Relaxed structures: F-43m GaAs(111)B on P63mc CdS(0001)A

4 cells of GaAs(111)B on 4 of CdS(0001)A, with [01-1] along [11-20]; the film is strained by +3.9% and +3.9% in the plane and −1.6% along its normal. The learned potential PET-MAD placed the film on the substrate, for up to three pairs of terminations. DFT then relaxed up to 6 Å on each side of the interface, with the rest of the substrate held and the rest of the film rigid, and the same atoms of each slab alone.

The interface (28 As, 28 Cd, 28 Ga and 28 S atoms), relaxed in r2SCAN+rVV10:
112
Lattice="8.2985 0 0 -4.1492 7.1867 0 0 0 57.6" pbc="T T F"
Cd -0.062 2.398 6.616
S 4.138 4.802 7.548
S 1.906 1.29 7.913
S 6.316 1.287 7.912
S -0.014 4.655 7.913
Cd 4.098 2.542 8.572
Cd 2.188 5.937 8.572
Cd -2.219 5.955 8.588
Cd -0.033 2.427 9.318
S 4.149 2.393 11.182
S -2.072 5.99 11.192
S 2.072 5.99 11.186
S 0.002 2.389 11.69
Cd 2.075 1.198 12.108
Cd 6.224 1.198 12.108
Cd 0 4.791 12.108
Cd 4.149 4.791 12.108
S 2.075 1.198 14.649
S 6.224 1.198 14.649
S 0 4.791 14.649
S 4.149 4.791 14.649
Cd 0 2.396 15.488
Cd 4.149 2.396 15.488
Cd -2.075 5.989 15.488
Cd 2.075 5.989 15.488
S 0 2.396 18.029
S 4.149 2.396 18.029
S -2.075 5.989 18.029
S 2.075 5.989 18.029
Cd 2.075 1.198 18.869
Cd 6.224 1.198 18.869
Cd 0 4.791 18.869
Cd 4.149 4.791 18.869
S 2.075 1.198 21.409
S 6.224 1.198 21.409
S 0 4.791 21.409
S 4.149 4.791 21.409
Cd 0 2.396 22.249
Cd 4.149 2.396 22.249
Cd -2.075 5.989 22.249
Cd 2.075 5.989 22.249
S -0.016 2.41 24.791
S 4.187 2.409 24.79
S -2.063 5.955 24.791
S 2.086 5.987 24.753
Cd 2.084 1.197 25.529
Cd 6.233 1.163 25.64
Cd 0.039 4.807 25.64
Cd 4.13 4.807 25.64
S 2.102 1.191 28.034
S 6.25 1.011 28.184
S 0.184 4.875 28.184
S 4.015 4.878 28.185
Cd 0.08 2.358 29.037
Cd 4.128 2.36 29.034
Cd -2.046 6.038 29.033
Ga 2.099 5.984 29.036
As 2.099 5.988 31.501
As 0.015 2.401 31.612
As 4.184 2.4 31.609
As -2.049 5.977 31.609
Ga 0.042 0.01 32.323
Ga 4.156 0.01 32.321
Ga 2.099 3.573 32.323
Ga -2.052 3.594 32.367
As 0 0 34.781
As 4.172 0 34.78
As -2.063 3.6 34.811
As 2.086 3.613 34.781
Ga 2.083 1.206 35.546
Ga 6.232 1.206 35.546
Ga 0.009 4.799 35.546
Ga 4.158 4.799 35.546
As 2.083 1.206 37.992
As 6.232 1.206 37.992
As 0.008 4.799 37.992
As 4.157 4.799 37.992
Ga 0.008 2.404 38.756
Ga 4.158 2.404 38.756
Ga -2.066 5.997 38.756
Ga 2.083 5.997 38.756
As 0.008 2.404 41.203
As 4.157 2.404 41.203
As -2.067 5.997 41.203
As 2.083 5.997 41.203
Ga 0.009 0.008 41.967
Ga 4.158 0.008 41.967
Ga -2.066 3.602 41.967
Ga 2.083 3.602 41.967
As 0.008 0.008 44.413
As 4.157 0.008 44.413
As -2.067 3.602 44.413
As 2.083 3.602 44.413
Ga 2.083 1.206 45.178
Ga 6.232 1.206 45.178
Ga 0.009 4.799 45.178
Ga 4.158 4.799 45.178
As 2.089 1.203 47.623
As 6.233 1.204 47.623
As 0.013 4.803 47.622
As 4.16 4.799 47.614
Ga 0.012 2.404 48.363
Ga 4.161 2.401 48.428
Ga -2.061 5.997 48.427
Ga 2.085 5.998 48.429
As 4.162 2.177 50.916
As 0.013 2.398 50.857
As -1.869 6.103 50.916
As 1.893 6.105 50.918
Ga 2.254 3.691 50.988
Ga 6.073 3.689 50.984
Ga 4.163 7.001 50.988

The strained slab of F-43m GaAs(111)B alone (28 As and 28 Ga atoms), relaxed in r2SCAN+rVV10:
56
Lattice="8.2985 0 0 -4.1492 7.1867 0 0 0 33.6" pbc="T T F"
Ga 4.199 4.777 6.486
As 0.025 2.396 7.412
As 4.176 2.532 7.69
As -2.168 5.92 7.692
As 2.246 5.904 7.686
Ga 0.038 7.18 8.105
Ga 0.03 0.168 8.502
Ga -1.906 3.511 8.508
Ga 1.957 3.504 8.501
As 0.03 7.184 10.705
As 0.026 0.005 10.932
As -2.045 3.591 10.938
As 2.096 3.59 10.932
Ga 2.097 1.199 11.631
Ga 6.247 1.199 11.631
Ga 0.023 4.792 11.631
Ga 4.172 4.792 11.631
As 2.097 1.199 14.078
As 6.246 1.199 14.078
As 0.022 4.792 14.078
As 4.171 4.792 14.078
Ga 0.023 2.397 14.842
Ga 4.172 2.397 14.842
Ga -2.052 5.99 14.842
Ga 2.097 5.99 14.842
As 0.022 2.397 17.288
As 4.171 2.397 17.288
As -2.053 5.99 17.288
As 2.097 5.99 17.288
Ga 0.023 0.001 18.052
Ga 4.172 0.001 18.052
Ga -2.052 3.594 18.052
Ga 2.097 3.594 18.052
As 0.022 0.001 20.499
As 4.171 0.001 20.499
As -2.052 3.594 20.499
As 2.097 3.594 20.499
Ga 2.097 1.199 21.263
Ga 6.247 1.199 21.263
Ga 0.023 4.792 21.263
Ga 4.172 4.792 21.263
As 2.103 1.196 23.709
As 6.247 1.197 23.709
As 0.027 4.796 23.708
As 4.174 4.792 23.7
Ga 0.026 2.397 24.449
Ga 4.175 2.394 24.514
Ga -2.046 5.99 24.512
Ga 2.099 5.991 24.515
As 0.028 2.391 26.942
As 4.176 2.17 27.001
As -1.855 6.096 27.002
As 1.907 6.097 27.003
Ga 2.268 3.684 27.073
Ga 6.087 3.682 27.069
Ga 4.177 6.994 27.073

The interface (28 As, 28 Cd, 28 Ga and 28 S atoms), relaxed in r2SCAN+rVV10:
112
Lattice="8.2985 0 0 -4.1492 7.1867 0 0 0 60.48" pbc="T T F"
S 2.058 1.144 6.908
S -0.062 4.819 6.91
S 4.183 4.824 6.912
Cd 0.375 2.621 7.893
Cd 3.745 2.622 7.889
Cd 2.059 5.546 7.888
Cd -2.087 5.992 7.869
S -0.014 2.397 10.383
S 4.146 2.396 10.38
S -2.083 5.993 10.434
S 2.067 5.999 10.379
Cd 2.066 1.191 11.216
Cd 6.214 1.201 11.215
Cd -0.017 4.802 11.215
Cd 4.15 4.799 11.215
S 2.075 1.198 13.757
S 6.224 1.198 13.757
S 0 4.791 13.757
S 4.149 4.791 13.757
Cd 0 2.396 14.596
Cd 4.149 2.396 14.596
Cd -2.075 5.989 14.596
Cd 2.075 5.989 14.596
S 0 2.396 17.137
S 4.149 2.396 17.137
S -2.075 5.989 17.137
S 2.075 5.989 17.137
Cd 2.075 1.198 17.977
Cd 6.224 1.198 17.977
Cd 0 4.791 17.977
Cd 4.149 4.791 17.977
S 2.075 1.198 20.517
S 6.224 1.198 20.517
S 0 4.791 20.517
S 4.149 4.791 20.517
Cd 0 2.396 21.357
Cd 4.149 2.396 21.357
Cd -2.075 5.989 21.357
Cd 2.075 5.989 21.357
S 0 2.396 23.898
S 4.149 2.396 23.898
S -2.075 5.989 23.898
S 2.075 5.989 23.898
Cd 2.068 1.201 24.733
Cd 6.227 1.201 24.732
Cd -0.002 4.787 24.732
Cd 4.148 4.792 24.705
S 4.158 4.783 27.225
S 2.067 1.2 27.273
S 6.247 1.199 27.271
S 0.008 4.766 27.271
Cd 0.008 2.388 28.144
Cd 4.159 2.398 28.097
Cd -2.074 5.975 28.097
Cd 2.095 5.975 28.094
As 4.159 2.363 30.726
As -2.043 5.993 30.726
As 2.059 5.996 30.723
S 0.005 2.391 30.815
Ga 2.142 3.623 31.529
Ga 6.172 3.621 31.529
Ga 4.156 7.112 31.529
Ga 0.006 7.181 31.538
As 0 0.017 33.979
As -2.057 3.581 33.979
As 2.058 3.582 33.979
As -0.001 7.185 33.989
Ga 2.08 1.193 34.739
Ga 6.214 1.192 34.738
Ga -0.002 4.799 34.738
Ga 4.148 4.79 34.718
As 2.061 1.203 37.19
As 6.21 1.203 37.19
As -0.013 4.797 37.19
As 4.136 4.797 37.19
Ga -0.013 2.401 37.954
Ga 4.136 2.401 37.954
Ga -2.087 5.994 37.954
Ga 2.062 5.994 37.954
As -0.013 2.401 40.401
As 4.136 2.401 40.401
As -2.088 5.995 40.401
As 2.061 5.995 40.401
Ga 4.136 0.006 41.165
Ga 8.286 0.006 41.165
Ga 2.062 3.599 41.165
Ga 6.211 3.599 41.165
As 4.136 0.006 43.611
As 8.285 0.006 43.611
As 2.061 3.599 43.611
As 6.21 3.599 43.611
Ga 2.062 1.203 44.376
Ga 6.211 1.203 44.376
Ga -0.013 4.797 44.376
Ga 4.136 4.797 44.376
As 2.061 1.203 46.822
As 6.21 1.203 46.822
As -0.013 4.797 46.822
As 4.136 4.797 46.822
Ga -0.016 2.403 47.563
Ga 4.136 2.402 47.556
Ga -2.088 5.993 47.56
Ga 2.061 5.995 47.555
As -0.107 2.453 50.093
As 4.24 2.454 50.08
As -2.082 5.873 50.087
As 2.066 5.989 50.128
Ga 0.062 0.037 50.39
Ga 4.072 0.042 50.382
Ga 2.069 3.513 50.391
Ga 6.212 3.593 51.314
As 6.148 3.586 53.581

The strained slab of F-43m GaAs(111)B alone (28 As and 28 Ga atoms), relaxed in r2SCAN+rVV10:
56
Lattice="8.2985 0 0 -4.1492 7.1867 0 0 0 38.4" pbc="T T F"
As 4.172 2.329 7.71
As -2.01 5.994 7.711
As 2.041 6.002 7.71
Ga 2.599 3.87 8.742
Ga 5.728 3.873 8.747
Ga 4.166 6.586 8.742
Ga 0.013 7.173 8.733
As 0.009 0.025 11.12
As -2.031 3.563 11.124
As 2.053 3.564 11.12
As 0.009 7.176 11.17
Ga 2.101 1.177 11.888
Ga 6.213 1.176 11.888
Ga 0.009 4.804 11.888
Ga 4.157 4.781 11.876
As 2.079 1.191 14.345
As 6.228 1.191 14.345
As 0.004 4.784 14.345
As 4.154 4.784 14.345
Ga 0.005 2.389 15.11
Ga 4.154 2.389 15.11
Ga -2.07 5.982 15.11
Ga 2.08 5.982 15.11
As 0.004 2.389 17.556
As 4.154 2.389 17.556
As -2.07 5.982 17.556
As 2.079 5.982 17.556
Ga -2.07 3.586 18.32
Ga 2.08 3.586 18.32
Ga -4.144 7.18 18.32
Ga 0.005 7.18 18.32
As -2.07 3.586 20.766
As 2.079 3.586 20.766
As -4.145 7.18 20.766
As 0.004 7.18 20.766
Ga 2.08 1.191 21.53
Ga 6.229 1.191 21.53
Ga 0.005 4.784 21.53
Ga 4.154 4.784 21.53
As 2.079 1.191 23.977
As 6.228 1.191 23.977
As 0.004 4.784 23.977
As 4.154 4.784 23.977
Ga 0.002 2.39 24.718
Ga 4.154 2.389 24.711
Ga -2.07 5.98 24.715
Ga 2.079 5.982 24.71
As -0.09 2.44 27.248
As 4.257 2.442 27.235
As -2.064 5.861 27.242
As 2.084 5.976 27.283
Ga 0.08 0.025 27.545
Ga 4.09 0.029 27.537
Ga 2.086 3.5 27.546
Ga 6.23 3.581 28.469
As 6.166 3.574 30.736

The interface (28 As, 28 Cd, 28 Ga and 28 S atoms), relaxed in r2SCAN+rVV10:
112
Lattice="8.2985 0 0 -4.1492 7.1867 0 0 0 57.6" pbc="T T F"
S 2.058 1.144 6.836
S -0.062 4.819 6.838
S 4.183 4.824 6.84
Cd 0.375 2.621 7.82
Cd 3.745 2.622 7.816
Cd 2.059 5.546 7.816
Cd -2.087 5.992 7.797
S -0.014 2.397 10.31
S 4.146 2.396 10.308
S 2.067 5.999 10.306
S -2.083 5.993 10.361
Cd 2.066 1.191 11.143
Cd 6.214 1.201 11.143
Cd -0.017 4.802 11.143
Cd 4.15 4.799 11.142
S 2.075 1.198 13.684
S 6.224 1.198 13.684
S 0 4.791 13.684
S 4.149 4.791 13.684
Cd 0 2.396 14.524
Cd 4.149 2.396 14.524
Cd -2.075 5.989 14.524
Cd 2.075 5.989 14.524
S 0 2.396 17.064
S 4.149 2.396 17.064
S -2.075 5.989 17.064
S 2.075 5.989 17.064
Cd 2.075 1.198 17.904
Cd 6.224 1.198 17.904
Cd 0 4.791 17.904
Cd 4.149 4.791 17.904
S 2.075 1.198 20.445
S 6.224 1.198 20.445
S 0 4.791 20.445
S 4.149 4.791 20.445
Cd 0 2.396 21.285
Cd 4.149 2.396 21.285
Cd -2.075 5.989 21.285
Cd 2.075 5.989 21.285
S 0 2.396 23.825
S 4.149 2.396 23.825
S -2.075 5.989 23.825
S 2.075 5.989 23.825
Cd 6.183 1.175 24.644
Cd 0 4.839 24.562
Cd 2.126 1.166 24.701
Cd 4.15 4.785 24.779
S -0.159 5.158 27.077
S 2.168 1.231 27.243
S 6.19 1.181 27.161
Cd 0.136 2.695 27.186
S 4.067 4.754 27.328
Cd 1.932 5.832 28.333
Cd 4.249 2.426 28.419
Cd -2.26 6.01 28.466
Ga -0.36 0.638 29.195
S -0.838 2.909 29.608
As 4.016 2.457 31.108
As 1.887 6.062 31.073
As -2.178 6.024 31.163
As -0.155 2.531 31.701
Ga 3.994 0.084 31.973
Ga 2.035 3.728 32.001
Ga 4.029 7.154 31.985
Ga 5.947 3.729 32.124
As 3.969 0.117 34.453
As 8.112 0.101 34.463
As 1.911 3.72 34.477
As 6.005 3.725 34.556
Ga 1.884 1.32 35.248
Ga 6.033 1.32 35.248
Ga -0.191 4.913 35.248
Ga 3.959 4.913 35.248
As 1.884 1.32 37.694
As 6.033 1.32 37.694
As -0.191 4.913 37.694
As 3.958 4.913 37.694
Ga -0.19 2.518 38.458
Ga 3.959 2.518 38.458
Ga -2.265 6.111 38.458
Ga 1.884 6.111 38.458
As -0.191 2.518 40.905
As 3.958 2.518 40.905
As -2.266 6.111 40.905
As 1.884 6.111 40.905
Ga 3.959 0.122 41.669
Ga 8.108 0.122 41.669
Ga 1.884 3.715 41.669
Ga 6.033 3.715 41.669
As 3.958 0.122 44.115
As 8.107 0.122 44.115
As 1.883 3.715 44.115
As 6.033 3.715 44.115
Ga 1.884 1.32 44.88
Ga 6.033 1.32 44.88
Ga -0.191 4.913 44.88
Ga 3.959 4.913 44.88
As 1.884 1.318 47.325
As 6.039 1.317 47.325
As -0.189 4.913 47.316
As 3.963 4.917 47.324
Ga -0.188 2.515 48.13
Ga 3.962 2.518 48.065
Ga -2.263 6.112 48.131
Ga 1.89 6.111 48.129
As -0.187 2.291 50.617
As 3.964 2.512 50.559
As -2.456 6.218 50.62
As 2.081 6.217 50.618
Ga -2.094 3.805 50.69
Ga 1.725 3.803 50.686
Ga -0.185 7.115 50.69
